Relaxed structures from a DFT study of these cases:
- MoO2Cl2 adsorbed on a full inhibitor layer of (dimethylamino)trimethylsilane (bound by SiMe3(NMe2) → SiC5H14N* + ½ H2; 1.9 per nm²), less one molecule per cell, on bare Ru(0001)
- the reaction MoO2Cl2 → MoO2Cl2* (between the inhibitors) at a full inhibitor layer of (dimethylamino)trimethylsilane (bound by SiMe3(NMe2) → SiC5H14N* + ½ H2; 1.9 per nm²) on bare Ru(0001)
- the reaction MoO2Cl2 → MoO2Cl* + Cl* at a full inhibitor layer of (dimethylamino)trimethylsilane (bound by SiMe3(NMe2) → SiC5H14N* + ½ H2; 1.9 per nm²), less one molecule per cell, on bare Ru(0001)
- MoO2Cl2 adsorbed on a full inhibitor layer of (dimethylamino)trimethylsilane (bound by SiMe3(NMe2) → SiC5H14N* + ½ H2; 1.9 per nm²) on bare Ru(0001)
- the reaction MoO2Cl2 → MoO2Cl* + Cl* at a full inhibitor layer of (dimethylamino)trimethylsilane (bound by SiMe3(NMe2) → SiC5H14N* + ½ H2; 1.9 per nm²) on bare Ru(0001)

They can include metastable forms and reference structures, such as a clean host or a free molecule. Learned potentials proposed many of the starting structures, and made any amorphous part.

A slab (C10Cl2H28MoN2O2Ru100Si2), relaxed in r2SCAN+rVV10 with the first 50 atoms held:
147
Lattice="13.485 0 0 -6.7425 11.6784 0 0 0 25" pbc="T T F"
Ru 0 1.557 6
Ru 2.697 1.557 6
Ru 5.394 1.557 6
Ru 8.091 1.557 6
Ru 10.788 1.557 6
Ru -1.349 3.893 6
Ru 1.348 3.893 6
Ru 4.045 3.893 6
Ru 6.742 3.893 6
Ru 9.439 3.893 6
Ru -2.697 6.229 6
Ru 0 6.229 6
Ru 2.697 6.229 6
Ru 5.394 6.229 6
Ru 8.091 6.229 6
Ru -4.046 8.564 6
Ru -1.349 8.564 6
Ru 1.348 8.564 6
Ru 4.045 8.564 6
Ru 6.742 8.564 6
Ru -5.394 10.9 6
Ru -2.697 10.9 6
Ru 0 10.9 6
Ru 2.697 10.9 6
Ru 5.394 10.9 6
Ru 1.348 0.779 8.126
Ru 4.045 0.779 8.126
Ru 6.742 0.779 8.126
Ru 9.439 0.779 8.126
Ru 12.136 0.779 8.126
Ru 0 3.114 8.126
Ru 2.697 3.114 8.126
Ru 5.394 3.114 8.126
Ru 8.091 3.114 8.126
Ru 10.788 3.114 8.126
Ru -1.349 5.45 8.126
Ru 1.348 5.45 8.126
Ru 4.045 5.45 8.126
Ru 6.742 5.45 8.126
Ru 9.439 5.45 8.126
Ru -2.697 7.786 8.126
Ru 0 7.786 8.126
Ru 2.697 7.786 8.126
Ru 5.394 7.786 8.126
Ru 8.091 7.786 8.126
Ru -4.046 10.121 8.126
Ru -1.349 10.121 8.126
Ru 1.348 10.121 8.126
Ru 4.045 10.121 8.126
Ru 6.742 10.121 8.126
Ru 5.401 1.561 10.245
Ru 1.348 3.885 10.231
Ru 6.747 3.895 10.226
Ru 8.087 6.217 10.229
Ru -4.035 8.579 10.235
Ru -1.336 8.568 10.244
Ru -5.377 10.901 10.214
Ru -2.689 10.896 10.229
Ru 0.013 1.549 10.265
Ru 2.68 1.553 10.273
Ru 8.088 1.561 10.254
Ru 10.788 1.563 10.268
Ru -1.345 3.891 10.255
Ru 4.047 3.902 10.267
Ru 9.435 3.889 10.253
Ru -2.696 6.223 10.253
Ru -0.004 6.228 10.254
Ru 2.702 6.234 10.267
Ru 5.397 6.222 10.257
Ru 1.347 8.573 10.268
Ru 4.044 8.562 10.251
Ru 6.73 8.561 10.278
Ru 0.008 10.892 10.254
Ru 2.693 10.896 10.255
Ru 5.392 10.912 10.259
Ru 4.06 0.806 12.285
Ru 6.732 0.819 12.275
Ru 9.454 0.802 12.294
Ru 12.085 0.793 12.318
Ru 2.718 3.077 12.288
Ru 5.396 3.07 12.296
Ru 8.085 3.118 12.303
Ru 10.759 3.115 12.292
Ru 6.762 5.405 12.348
Ru 9.436 5.449 12.317
Ru -1.351 5.451 12.273
Ru 1.327 5.467 12.282
Ru -2.706 7.787 12.29
Ru 0.004 7.771 12.301
Ru 2.679 7.798 12.289
Ru 8.118 7.763 12.284
Ru -4.047 10.134 12.334
Ru -1.38 10.149 12.331
Ru 4.054 10.146 12.279
Ru 6.737 10.127 12.304
Ru -0.009 3.156 12.381
Ru 3.977 5.406 12.362
Ru 5.386 7.855 12.369
Ru 1.36 10.141 12.385
Ru 1.34 0.798 12.521
C -5.314 10.82 13.778
H 7.139 10.278 14.067
Cl -3.972 7.032 14.27
O 3.997 5.351 14.442
Mo 5.65 6.029 14.444
H 0.136 7.322 14.435
C -1.574 10.445 14.446
H 1.043 5.291 14.475
O 5.487 7.803 14.457
H 9.329 0.348 14.591
Si 0.618 1.597 14.647
N 0.12 3.373 14.564
H 2.173 3.919 14.678
N 1.439 10.239 14.654
H -1.688 11.505 14.719
H 11.706 0.722 14.797
H 2.464 8.377 14.789
H 3.515 9.809 14.764
H -2.481 9.933 14.798
H -4.864 10.784 14.776
H 7.586 0.595 14.862
H 11.523 3.167 14.897
H -1.366 4.836 14.881
C 1.187 4.296 14.952
C 2.562 9.41 15.14
C 1.692 11.626 15.099
C -1.131 3.808 15.195
Si -0.161 9.691 15.349
C 12.598 0.763 15.439
C -0.188 7.826 15.366
H -1.209 7.488 15.562
H 2.903 1.931 15.679
H 6.103 11.41 15.7
C 1.931 1.563 16.011
H 1.181 4.477 16.035
Cl 6.924 5.135 16.128
H 0.466 7.432 16.15
H 2.611 9.406 16.238
H 1.885 11.666 16.179
H -1.038 3.797 16.29
H 2.069 0.539 16.366
H 12.314 1.286 16.357
H 1.609 2.16 16.87
C -0.178 10.217 17.153
H -0.296 11.295 17.273
H -1.039 9.742 17.632
H 0.711 9.905 17.708

A slab (C10Cl2H28MoN2O2Ru100Si2), relaxed in r2SCAN+rVV10 with the first 50 atoms held:
147
Lattice="13.485 0 0 -6.7425 11.6784 0 0 0 25" pbc="T T F"
Ru 0 1.557 6
Ru 2.697 1.557 6
Ru 5.394 1.557 6
Ru 8.091 1.557 6
Ru 10.788 1.557 6
Ru -1.349 3.893 6
Ru 1.348 3.893 6
Ru 4.045 3.893 6
Ru 6.742 3.893 6
Ru 9.439 3.893 6
Ru -2.697 6.229 6
Ru 0 6.229 6
Ru 2.697 6.229 6
Ru 5.394 6.229 6
Ru 8.091 6.229 6
Ru -4.046 8.564 6
Ru -1.349 8.564 6
Ru 1.348 8.564 6
Ru 4.045 8.564 6
Ru 6.742 8.564 6
Ru -5.394 10.9 6
Ru -2.697 10.9 6
Ru 0 10.9 6
Ru 2.697 10.9 6
Ru 5.394 10.9 6
Ru 1.348 0.779 8.126
Ru 4.045 0.779 8.126
Ru 6.742 0.779 8.126
Ru 9.439 0.779 8.126
Ru 12.136 0.779 8.126
Ru 0 3.114 8.126
Ru 2.697 3.114 8.126
Ru 5.394 3.114 8.126
Ru 8.091 3.114 8.126
Ru 10.788 3.114 8.126
Ru -1.349 5.45 8.126
Ru 1.348 5.45 8.126
Ru 4.045 5.45 8.126
Ru 6.742 5.45 8.126
Ru 9.439 5.45 8.126
Ru -2.697 7.786 8.126
Ru 0 7.786 8.126
Ru 2.697 7.786 8.126
Ru 5.394 7.786 8.126
Ru 8.091 7.786 8.126
Ru -4.046 10.121 8.126
Ru -1.349 10.121 8.126
Ru 1.348 10.121 8.126
Ru 4.045 10.121 8.126
Ru 6.742 10.121 8.126
Ru 1.348 3.88 10.248
Ru 4.044 3.889 10.245
Ru -2.687 6.23 10.21
Ru 5.389 6.226 10.241
Ru 8.082 6.218 10.244
Ru -1.339 8.576 10.243
Ru 4.04 8.565 10.244
Ru -5.38 10.897 10.205
Ru -2.692 10.893 10.232
Ru 0.012 1.55 10.26
Ru 2.677 1.544 10.27
Ru 5.398 1.562 10.251
Ru 8.085 1.559 10.257
Ru 10.785 1.559 10.258
Ru -1.336 3.891 10.267
Ru 6.743 3.888 10.272
Ru 9.432 3.894 10.26
Ru 0.001 6.22 10.253
Ru 2.688 6.226 10.262
Ru -4.055 8.567 10.262
Ru 1.349 8.571 10.261
Ru 6.749 8.552 10.279
Ru 0.008 10.893 10.256
Ru 2.694 10.894 10.259
Ru 5.397 10.902 10.26
Ru 4.06 0.795 12.285
Ru 6.709 0.805 12.276
Ru 9.475 0.782 12.282
Ru 12.094 0.764 12.293
Ru 2.726 3.11 12.303
Ru 5.355 3.068 12.293
Ru 10.786 3.097 12.281
Ru 6.589 5.386 12.35
Ru 9.501 5.426 12.311
Ru -1.37 5.47 12.285
Ru 1.359 5.455 12.292
Ru 3.994 5.47 12.287
Ru -2.678 7.804 12.29
Ru 0.027 7.778 12.294
Ru 2.713 7.761 12.286
Ru 5.33 7.804 12.289
Ru -4.016 10.098 12.329
Ru -1.37 10.139 12.34
Ru 4.073 10.125 12.289
Ru 6.725 10.109 12.327
Ru -0.011 3.127 12.394
Ru 8.102 3.098 12.376
Ru 8.081 7.819 12.389
Ru 1.371 10.142 12.387
Ru 1.337 0.796 12.506
C -5.281 10.822 13.74
H 7.172 10.335 14.092
Mo 8.034 5.913 14.323
O 6.284 5.492 14.358
Cl -2.701 6.299 14.37
H 9.206 0.571 14.504
H 0.259 7.348 14.498
O 8.113 7.697 14.477
C -1.557 10.3 14.474
N -0.063 3.181 14.608
N 1.465 10.373 14.649
H 7.43 0.682 14.706
Si 0.995 1.677 14.687
H -4.742 10.712 14.691
H 11.628 2.064 14.799
H -2.064 3.826 14.798
H 1.487 4.62 14.789
H -2.401 9.679 14.808
H 3.566 10.175 14.784
H -1.789 11.334 14.768
Cl 8.547 3.513 14.898
H 2.679 8.646 14.907
C 8.324 0.121 15.002
H 3.165 2.956 15.049
H -0.161 5.239 15.024
C -1.425 3.008 15.138
C 0.503 4.396 15.213
C 2.663 9.698 15.193
Si -0.069 9.711 15.382
C 0.113 7.862 15.466
H 12.678 0.144 15.624
H 3.227 1.3 15.619
C 2.585 2.186 15.567
H -0.79 7.443 15.914
C 0.105 0.622 15.989
H 8.478 0.256 16.08
H 0.966 7.573 16.086
H -1.423 3.019 16.236
H 0.61 4.273 16.299
H 2.702 9.784 16.288
H -5.974 11.512 16.347
H 2.391 2.524 16.591
H -0.154 1.243 16.852
C -0.123 10.306 17.165
H -0.321 11.376 17.242
H -0.947 9.789 17.665
H 0.786 10.084 17.731

A slab (C10Cl2H28MoN2O2Ru100Si2), relaxed in r2SCAN+rVV10 with the first 50 atoms held:
147
Lattice="13.485 0 0 -6.7425 11.6784 0 0 0 25" pbc="T T F"
Ru 0 1.557 6
Ru 2.697 1.557 6
Ru 5.394 1.557 6
Ru 8.091 1.557 6
Ru 10.788 1.557 6
Ru -1.349 3.893 6
Ru 1.348 3.893 6
Ru 4.045 3.893 6
Ru 6.742 3.893 6
Ru 9.439 3.893 6
Ru -2.697 6.229 6
Ru 0 6.229 6
Ru 2.697 6.229 6
Ru 5.394 6.229 6
Ru 8.091 6.229 6
Ru -4.046 8.564 6
Ru -1.349 8.564 6
Ru 1.348 8.564 6
Ru 4.045 8.564 6
Ru 6.742 8.564 6
Ru -5.394 10.9 6
Ru -2.697 10.9 6
Ru 0 10.9 6
Ru 2.697 10.9 6
Ru 5.394 10.9 6
Ru 1.348 0.779 8.126
Ru 4.045 0.779 8.126
Ru 6.742 0.779 8.126
Ru 9.439 0.779 8.126
Ru 12.136 0.779 8.126
Ru 0 3.114 8.126
Ru 2.697 3.114 8.126
Ru 5.394 3.114 8.126
Ru 8.091 3.114 8.126
Ru 10.788 3.114 8.126
Ru -1.349 5.45 8.126
Ru 1.348 5.45 8.126
Ru 4.045 5.45 8.126
Ru 6.742 5.45 8.126
Ru 9.439 5.45 8.126
Ru -2.697 7.786 8.126
Ru 0 7.786 8.126
Ru 2.697 7.786 8.126
Ru 5.394 7.786 8.126
Ru 8.091 7.786 8.126
Ru -4.046 10.121 8.126
Ru -1.349 10.121 8.126
Ru 1.348 10.121 8.126
Ru 4.045 10.121 8.126
Ru 6.742 10.121 8.126
Ru 0.008 1.564 10.25
Ru 2.692 1.563 10.236
Ru 5.391 1.567 10.25
Ru 8.095 1.553 10.244
Ru 10.779 1.565 10.247
Ru -2.691 6.226 10.247
Ru 5.381 6.235 10.211
Ru 8.09 6.224 10.246
Ru -4.049 8.565 10.25
Ru -1.349 8.561 10.23
Ru 4.044 8.573 10.247
Ru 5.386 10.889 10.242
Ru -1.339 3.883 10.26
Ru 1.345 3.884 10.266
Ru 4.048 3.899 10.255
Ru 6.746 3.893 10.272
Ru 9.433 3.898 10.274
Ru 0 6.224 10.253
Ru 2.691 6.229 10.261
Ru 1.341 8.57 10.258
Ru 6.744 8.554 10.262
Ru -5.384 10.909 10.256
Ru -2.698 10.889 10.254
Ru 0.009 10.883 10.251
Ru 2.695 10.891 10.258
Ru 4.029 0.748 12.29
Ru 12.127 0.747 12.291
Ru 1.301 0.756 12.341
Ru 6.719 0.762 12.269
Ru 9.463 0.767 12.282
Ru 2.692 3.12 12.28
Ru 5.343 3.121 12.34
Ru 10.796 3.098 12.288
Ru -1.321 5.477 12.28
Ru 1.352 5.467 12.295
Ru 4.033 5.477 12.29
Ru 9.481 5.482 12.327
Ru -2.68 7.81 12.286
Ru -0.013 7.767 12.287
Ru 2.707 7.77 12.293
Ru 5.383 7.787 12.303
Ru 8.072 7.803 12.298
Ru -4.044 10.081 12.302
Ru 4.049 10.083 12.289
Ru 6.763 10.116 12.322
Ru -1.356 10.166 12.334
Ru 0.018 3.135 12.414
Ru 8.135 3.06 12.358
Ru 6.706 5.51 12.355
Ru 1.38 10.099 12.408
C 0.014 0.193 14.013
C -1.186 11.506 14.027
H 12.355 0.415 14.128
H 6.31 0.692 14.158
O 8.154 3.115 14.399
H 6.824 10.84 14.443
H 4.639 0.272 14.47
Mo 7.273 4.72 14.597
N 0.062 3.088 14.72
Cl 5.179 3.331 14.749
Cl 9.503 5.817 14.729
N 1.355 10.209 14.712
H 8.462 0.644 14.798
H 11.435 2.787 14.828
H -1.521 4.481 14.809
H -0.883 7.922 14.82
H 3.169 11.288 14.756
H 2.03 3.887 14.937
H 0.727 5.088 14.875
H 3.006 1.737 15.034
H 1.483 8.104 14.982
H 3.034 8.954 14.987
C -1.286 3.484 15.193
C 2.151 11.381 15.154
Si 0.543 1.425 15.314
C 1.008 4.097 15.255
C 1.99 9.011 15.312
Si -0.379 10.353 15.268
C -1.123 8.674 15.578
H -2.214 8.767 15.583
C 2.335 1.342 15.796
H 2.58 0.284 15.936
O 6.744 5.599 15.961
H 2.213 11.423 16.249
H -1.335 3.518 16.288
H 0.971 4.126 16.354
H 1.97 9.065 16.41
H -0.812 8.297 16.558
H 11.964 1.02 16.688
H 2.529 1.863 16.738
H 6.664 0.607 16.835
C -0.445 1.066 16.867
C -0.392 11.242 16.918
H 13.353 0.091 17.251
H -1.418 11.238 17.298
H -0.265 1.799 17.657
H 0.231 10.75 17.67

A slab (C10H28N2Ru100Si2), relaxed in r2SCAN+rVV10 with the first 50 atoms held:
142
Lattice="13.485 0 0 -6.7425 11.6784 0 0 0 25" pbc="T T F"
Ru 0 1.557 6
Ru 2.697 1.557 6
Ru 5.394 1.557 6
Ru 8.091 1.557 6
Ru 10.788 1.557 6
Ru -1.349 3.893 6
Ru 1.348 3.893 6
Ru 4.045 3.893 6
Ru 6.742 3.893 6
Ru 9.439 3.893 6
Ru -2.697 6.229 6
Ru 0 6.229 6
Ru 2.697 6.229 6
Ru 5.394 6.229 6
Ru 8.091 6.229 6
Ru -4.046 8.564 6
Ru -1.349 8.564 6
Ru 1.348 8.564 6
Ru 4.045 8.564 6
Ru 6.742 8.564 6
Ru -5.394 10.9 6
Ru -2.697 10.9 6
Ru 0 10.9 6
Ru 2.697 10.9 6
Ru 5.394 10.9 6
Ru 1.348 0.779 8.126
Ru 4.045 0.779 8.126
Ru 6.742 0.779 8.126
Ru 9.439 0.779 8.126
Ru 12.136 0.779 8.126
Ru 0 3.114 8.126
Ru 2.697 3.114 8.126
Ru 5.394 3.114 8.126
Ru 8.091 3.114 8.126
Ru 10.788 3.114 8.126
Ru -1.349 5.45 8.126
Ru 1.348 5.45 8.126
Ru 4.045 5.45 8.126
Ru 6.742 5.45 8.126
Ru 9.439 5.45 8.126
Ru -2.697 7.786 8.126
Ru 0 7.786 8.126
Ru 2.697 7.786 8.126
Ru 5.394 7.786 8.126
Ru 8.091 7.786 8.126
Ru -4.046 10.121 8.126
Ru -1.349 10.121 8.126
Ru 1.348 10.121 8.126
Ru 4.045 10.121 8.126
Ru 6.742 10.121 8.126
Ru 5.4 1.566 10.247
Ru 1.352 3.886 10.243
Ru 6.743 3.897 10.248
Ru 9.437 3.893 10.249
Ru 8.087 6.222 10.248
Ru -4.047 8.57 10.239
Ru -1.347 8.561 10.229
Ru 4.039 8.564 10.24
Ru -5.379 10.9 10.209
Ru -2.691 10.889 10.242
Ru 0.014 1.549 10.269
Ru 2.679 1.553 10.277
Ru 8.087 1.562 10.251
Ru 10.785 1.562 10.264
Ru -1.343 3.894 10.258
Ru 4.047 3.897 10.251
Ru -2.699 6.229 10.251
Ru -0.002 6.226 10.254
Ru 2.696 6.236 10.26
Ru 5.39 6.223 10.255
Ru 1.346 8.573 10.265
Ru 6.736 8.561 10.255
Ru 0.005 10.887 10.256
Ru 2.692 10.893 10.258
Ru 5.395 10.905 10.262
Ru 4.058 0.803 12.293
Ru 6.737 0.822 12.273
Ru 9.461 0.801 12.294
Ru 12.08 0.789 12.314
Ru 2.736 3.115 12.298
Ru 5.389 3.117 12.305
Ru 8.09 3.126 12.303
Ru 10.759 3.126 12.296
Ru -1.387 5.477 12.282
Ru 1.362 5.471 12.292
Ru 4.056 5.455 12.3
Ru 6.738 5.451 12.305
Ru 9.445 5.467 12.302
Ru 8.088 7.734 12.292
Ru -2.726 7.79 12.29
Ru -0.014 7.776 12.307
Ru 2.719 7.771 12.294
Ru 5.384 7.771 12.299
Ru -1.383 10.148 12.34
Ru 4.066 10.118 12.288
Ru 6.719 10.091 12.324
Ru -0.006 3.164 12.389
Ru -4.023 10.079 12.355
Ru 1.361 10.143 12.398
Ru 1.339 0.8 12.504
C -5.327 10.81 13.744
H 7.11 10.272 14.056
C -1.575 10.643 14.417
H 0.161 7.46 14.478
H 5.154 0.044 14.645
H 9.354 0.377 14.592
Si 0.663 1.611 14.639
N 0.103 3.369 14.582
H 0.898 5.335 14.562
H 2.115 4.037 14.716
N 1.411 10.305 14.679
H -4.892 10.774 14.749
H 7.613 0.684 14.814
H -2.517 10.231 14.806
H 11.797 0.639 14.869
H 11.513 3.061 14.886
H -1.451 4.752 14.926
H 2.378 8.426 14.901
H 3.463 9.824 14.86
C 1.11 4.344 15.011
C 8.435 0.017 15.089
C -1.173 3.729 15.214
C 2.494 9.462 15.227
Si -0.215 9.818 15.344
H -1.34 7.623 15.393
C -0.299 7.954 15.356
C 12.698 0.735 15.49
H 2.949 2.087 15.611
H 6.254 11.4 15.768
C 2.027 1.612 15.954
H 1.089 4.476 16.101
H 8.604 0.083 16.171
H 2.276 0.584 16.226
H 0.228 7.546 16.225
H -1.089 3.684 16.309
H 2.508 9.501 16.326
H 12.414 1.264 16.406
H 1.69 2.116 16.865
C -0.257 10.353 17.147
H -0.335 11.436 17.26
H -1.151 9.917 17.603
H 0.602 10.007 17.729

A slab (C10Cl2H28MoN2O2Ru100Si2), relaxed in r2SCAN+rVV10 with the first 50 atoms held:
147
Lattice="13.485 0 0 -6.7425 11.6784 0 0 0 25" pbc="T T F"
Ru 0 1.557 6
Ru 2.697 1.557 6
Ru 5.394 1.557 6
Ru 8.091 1.557 6
Ru 10.788 1.557 6
Ru -1.349 3.893 6
Ru 1.348 3.893 6
Ru 4.045 3.893 6
Ru 6.742 3.893 6
Ru 9.439 3.893 6
Ru -2.697 6.229 6
Ru 0 6.229 6
Ru 2.697 6.229 6
Ru 5.394 6.229 6
Ru 8.091 6.229 6
Ru -4.046 8.564 6
Ru -1.349 8.564 6
Ru 1.348 8.564 6
Ru 4.045 8.564 6
Ru 6.742 8.564 6
Ru -5.394 10.9 6
Ru -2.697 10.9 6
Ru 0 10.9 6
Ru 2.697 10.9 6
Ru 5.394 10.9 6
Ru 1.348 0.779 8.126
Ru 4.045 0.779 8.126
Ru 6.742 0.779 8.126
Ru 9.439 0.779 8.126
Ru 12.136 0.779 8.126
Ru 0 3.114 8.126
Ru 2.697 3.114 8.126
Ru 5.394 3.114 8.126
Ru 8.091 3.114 8.126
Ru 10.788 3.114 8.126
Ru -1.349 5.45 8.126
Ru 1.348 5.45 8.126
Ru 4.045 5.45 8.126
Ru 6.742 5.45 8.126
Ru 9.439 5.45 8.126
Ru -2.697 7.786 8.126
Ru 0 7.786 8.126
Ru 2.697 7.786 8.126
Ru 5.394 7.786 8.126
Ru 8.091 7.786 8.126
Ru -4.046 10.121 8.126
Ru -1.349 10.121 8.126
Ru 1.348 10.121 8.126
Ru 4.045 10.121 8.126
Ru 6.742 10.121 8.126
Ru 0.007 1.567 10.25
Ru 5.398 1.562 10.234
Ru 10.783 1.554 10.244
Ru 4.049 3.895 10.242
Ru 2.693 6.231 10.232
Ru -1.347 8.562 10.233
Ru -2.685 10.888 10.248
Ru 2.698 1.564 10.252
Ru 8.089 1.565 10.251
Ru -1.339 3.892 10.259
Ru 1.337 3.889 10.278
Ru 6.735 3.894 10.268
Ru 9.436 3.895 10.254
Ru -2.7 6.226 10.262
Ru -0.004 6.219 10.257
Ru 5.4 6.223 10.257
Ru 8.089 6.224 10.259
Ru -4.049 8.565 10.256
Ru 1.349 8.578 10.273
Ru 4.042 8.573 10.251
Ru 6.74 8.564 10.254
Ru -5.393 10.916 10.256
Ru 0.008 10.883 10.256
Ru 2.693 10.891 10.254
Ru 5.39 10.896 10.254
Ru 1.332 0.749 12.332
Ru 4.057 0.776 12.281
Ru 6.731 0.79 12.267
Ru 9.47 0.764 12.276
Ru 12.111 0.755 12.265
Ru 2.713 3.082 12.311
Ru 5.372 3.098 12.347
Ru 8.167 3.091 12.347
Ru 10.795 3.13 12.276
Ru -1.37 5.465 12.289
Ru 1.355 5.468 12.301
Ru 4.023 5.457 12.288
Ru 9.481 5.488 12.297
Ru -2.71 7.763 12.29
Ru -0.042 7.791 12.295
Ru 2.712 7.768 12.298
Ru 5.41 7.827 12.281
Ru 8.113 7.802 12.291
Ru -4.059 10.107 12.287
Ru -1.38 10.145 12.332
Ru 4.073 10.127 12.298
Ru 6.748 10.095 12.303
Ru -0.03 3.1 12.398
Ru 6.74 5.527 12.373
Ru 1.354 10.144 12.388
Cl 2.758 6.232 14.276
C 1.133 0.306 14.411
O 8.25 3.07 14.403
H 2.917 3.378 14.44
H 0.109 7.451 14.444
C -1.681 10.605 14.393
H 9.135 0.55 14.481
H 11.052 2.975 14.524
Mo 6.508 3.492 14.529
H 7.351 0.709 14.613
H 11.796 1.347 14.654
N -0.303 2.969 14.661
N 1.329 10.392 14.66
H -6.457 11.328 14.668
H -1.749 11.674 14.662
H -1.09 4.92 14.838
H -2.597 10.12 14.767
H -4.705 11.479 14.784
Cl 6.514 5.811 14.864
H 3.404 10.064 14.876
C 8.222 0.144 14.958
C 11.869 2.389 14.991
H 0.667 4.812 15.058
H 2.406 8.627 15.13
Si 1.018 1.902 15.336
C -0.277 4.318 15.267
C -0.285 7.966 15.342
C 2.462 9.696 15.305
Si -0.277 9.833 15.321
C 2.596 2.873 15.371
H -1.31 7.61 15.477
H 3.427 2.216 15.64
O 5.695 2.49 15.653
H 8.325 0.328 16.036
H 11.684 2.421 16.073
H 2.557 3.671 16.119
H 0.323 7.59 16.171
H -0.433 4.261 16.354
H 2.476 9.896 16.385
C 0.562 1.561 17.129
C -0.348 10.39 17.113
H -0.279 0.871 17.22
H -0.5 11.469 17.192
H 1.421 1.085 17.61
H -1.207 9.905 17.586
H 0.331 2.461 17.703
H 0.534 10.118 17.698
